Relaxed surfaces of PtReN2 (P-6m2)

Miller indices refer to the conventional cell with roughly a = 2.8 Å, c = 6.4 Å. A slab's termination, or an adsorbate's site, needn't be the most stable one. Unless it was free, the lattice is the bulk crystal's, which may come from another functional.

A (11-22) slab (16 N, 8 Pt and 8 Re atoms), relaxed in r2SCAN:
32
Lattice="4.8735 0 0 0 7.0722 0 0 0 25.154" pbc="T T F"
N 4.729 4.152 7.431
Pt 4.87 5.945 8.116
Re 4.105 2.691 8.176
N 2.464 3.504 8.66
N 0.029 0.794 8.751
Pt 2.412 5.39 9.318
Re 1.643 1.904 9.399
N 0.019 3.032 9.91
N 2.442 0.163 10.112
Re 4.056 1.289 10.624
Pt 0.007 4.849 10.696
N 2.441 2.428 11.161
N 4.873 6.687 11.44
Re 1.631 0.725 11.927
Pt 2.443 4.272 11.953
N 0.005 1.865 12.412
N 2.442 6.122 12.742
Re 4.068 0.19 13.227
Pt 0.006 3.715 13.201
N 2.436 1.3 13.714
N 0.004 5.56 13.993
Pt 2.444 3.139 14.458
Re 1.619 6.699 14.53
N 0.005 0.753 15.042
N 2.456 4.955 15.244
Pt 4.849 2.598 15.836
Re 4.08 6.083 15.755
N 2.466 0.122 16.403
N 0.028 4.483 16.494
Pt 2.433 2.042 17.038
Re 1.668 5.296 16.978
N 2.292 3.836 17.723

A (11-22) slab with N10Re2 beyond the crystal's formula (38 N, 14 Pt and 16 Re atoms), relaxed in r2SCAN:
68
Lattice="4.8735 0 0 0 14.1444 0 0 0 27.119" pbc="T T F"
N 0.325 2.861 7.278
N 4.356 3.64 7.311
N 4.688 11.191 8.414
N 2.428 8.735 8.538
N 2.571 1.327 8.578
Re 3.929 2.348 9.022
Re 4.005 9.657 9.072
Pt 0.025 12.95 9.123
N 2.451 3.581 9.639
N 0.02 7.97 9.748
N 0.06 0.706 9.834
N 2.517 10.691 9.766
Re 1.638 1.878 10.318
Re 1.648 8.929 10.279
Pt 2.454 12.465 10.399
Pt 2.473 5.303 10.474
N 0.011 2.988 10.774
N 0.044 10.08 10.865
N 2.461 0.18 11.143
N 2.461 7.218 11.127
Re 4.085 1.301 11.617
Pt 0.019 4.824 11.606
Re 4.092 8.364 11.597
Pt 0.031 11.896 11.676
N 2.454 2.425 12.121
N 2.458 9.48 12.105
N 0.026 6.671 12.404
N 0.02 13.758 12.433
Re 1.643 0.736 12.916
Re 1.645 7.806 12.917
Pt 2.458 11.328 12.931
Pt 2.453 4.259 12.952
N 0.022 1.88 13.399
N 0.019 8.941 13.382
N 2.455 6.119 13.737
N 2.459 13.18 13.72
Re 4.079 0.179 14.203
Pt 0.022 3.732 14.188
Re 4.082 7.253 14.202
Pt 0.016 10.801 14.167
N 2.457 1.302 14.686
N 2.463 8.388 14.715
N 0.021 5.58 15.014
N 0.018 12.635 14.998
Pt 2.467 3.163 15.443
Re 1.655 6.696 15.522
Pt 2.456 10.236 15.513
Re 1.648 13.759 15.502
N 0.025 0.735 15.976
N 0.024 7.842 15.992
N 2.481 4.98 16.254
N 2.447 12.072 16.345
Pt 0.036 9.757 16.645
Pt 0.017 2.594 16.72
Re 4.085 6.131 16.84
Re 4.075 13.181 16.801
N 2.497 0.209 17.285
N 0.081 4.369 17.353
N 2.457 7.09 17.371
N 0.014 11.479 17.48
Pt 2.462 2.11 17.996
Re 1.568 5.403 18.047
Re 1.492 12.712 18.097
N 0.135 13.732 18.541
N 4.865 6.325 18.581
N 2.252 3.868 18.705
N 1.92 11.42 19.808
N 2.762 12.199 19.841

A (11-22) slab with N4Re2 beyond the crystal's formula (18 N, 7 Pt and 9 Re atoms), relaxed in r2SCAN:
34
Lattice="4.8735 0 0 0 7.0722 0 0 0 26.4447" pbc="T T F"
N 4.816 3.432 6.814
Re 4.113 2.658 8.134
N 2.438 3.485 8.647
N 4.86 0.916 8.742
Re 1.632 1.895 9.393
Pt 2.392 5.328 9.409
N 0.04 3.085 9.875
N 2.435 0.136 10.126
Re 4.048 1.294 10.613
Pt 0.022 4.858 10.681
N 2.439 2.419 11.158
N 4.87 6.693 11.432
Re 1.625 0.727 11.928
Pt 2.444 4.263 11.963
N 4.865 1.866 12.407
N 2.443 6.117 12.74
Re 4.064 0.178 13.222
Pt 4.865 3.714 13.222
N 2.443 1.31 13.705
N 4.865 5.562 14.038
Pt 2.444 3.165 14.482
Re 1.625 6.7 14.517
N 4.87 0.735 15.013
N 2.439 5.008 15.287
Pt 0.022 2.569 15.764
Re 4.048 6.134 15.831
N 2.435 0.22 16.318
N 0.04 4.342 16.57
Pt 2.392 2.1 17.036
Re 1.632 5.533 17.052
N 4.86 6.512 17.703
N 2.438 3.942 17.798
Re 4.113 4.77 18.31
N 4.816 3.996 19.63

A (11-22) slab with N6Re4 beyond the crystal's formula (18 N, 6 Pt and 10 Re atoms), relaxed in r2SCAN:
34
Lattice="4.8735 0 0 0 7.0722 0 0 0 27.119" pbc="T T F"
N 4.699 2.882 7.237
Re 1.515 2.982 7.947
N 2.454 1.418 8.445
Re 4.166 2.402 9.032
N 2.5 3.609 9.549
N 4.851 0.747 9.786
Re 1.641 1.852 10.338
Pt 2.465 5.338 10.467
N 0.024 3.024 10.811
N 2.433 0.143 11.132
Re 4.059 1.29 11.607
Pt 0.019 4.832 11.635
N 2.443 2.426 12.116
N 4.873 6.678 12.416
Re 1.623 0.737 12.916
Pt 2.444 4.267 12.933
N 4.87 1.871 13.39
N 2.433 6.116 13.729
Re 4.06 0.178 14.203
Pt 0.008 3.72 14.186
N 2.436 1.309 14.703
N 0.006 5.562 15.003
Pt 2.455 3.156 15.484
Re 1.622 6.698 15.512
N 4.869 0.772 15.987
N 2.46 4.964 16.308
Pt 0.029 2.649 16.652
Re 4.077 6.136 16.781
N 2.414 0.168 17.333
N 0.063 4.379 17.57
Re 1.729 5.585 18.087
N 0.017 6.57 18.674
Re 3.952 5.005 19.172
N 2.262 5.105 19.882

A (11-22) slab with Pt2 beyond the crystal's formula (16 N, 10 Pt and 8 Re atoms), relaxed in r2SCAN:
34
Lattice="4.8735 0 0 0 7.0722 0 0 0 26.1365" pbc="T T F"
Pt 0.192 1.166 7.751
N 2.213 4.737 7.847
Pt 2.387 6.593 8.534
Re 1.563 3.276 8.557
N 0.012 4.088 9.12
N 2.476 1.357 9.321
Pt 4.814 5.956 9.813
Re 4.085 2.381 9.854
N 2.481 3.551 10.338
N 0.013 0.704 10.665
Re 1.629 1.854 11.125
Pt 2.444 5.389 11.141
N 0.014 2.982 11.628
N 2.441 0.164 11.927
Re 4.068 1.292 12.431
Pt 0.015 4.827 12.43
N 2.443 2.434 12.905
N 0.006 6.673 13.231
Re 1.631 0.743 13.706
Pt 2.451 4.28 13.706
N 0.004 1.871 14.21
N 2.451 6.124 14.508
Re 4.066 0.181 15.011
Pt 0.008 3.717 14.996
N 2.45 1.33 15.471
N 0.045 5.555 15.799
Pt 2.378 3.151 16.323
Re 1.649 6.726 16.282
N 0.04 0.678 16.815
N 2.449 5.019 17.016
Pt 4.824 2.514 17.602
Re 4 5.831 17.579
N 4.65 4.37 18.289
Pt 2.628 0.869 18.385
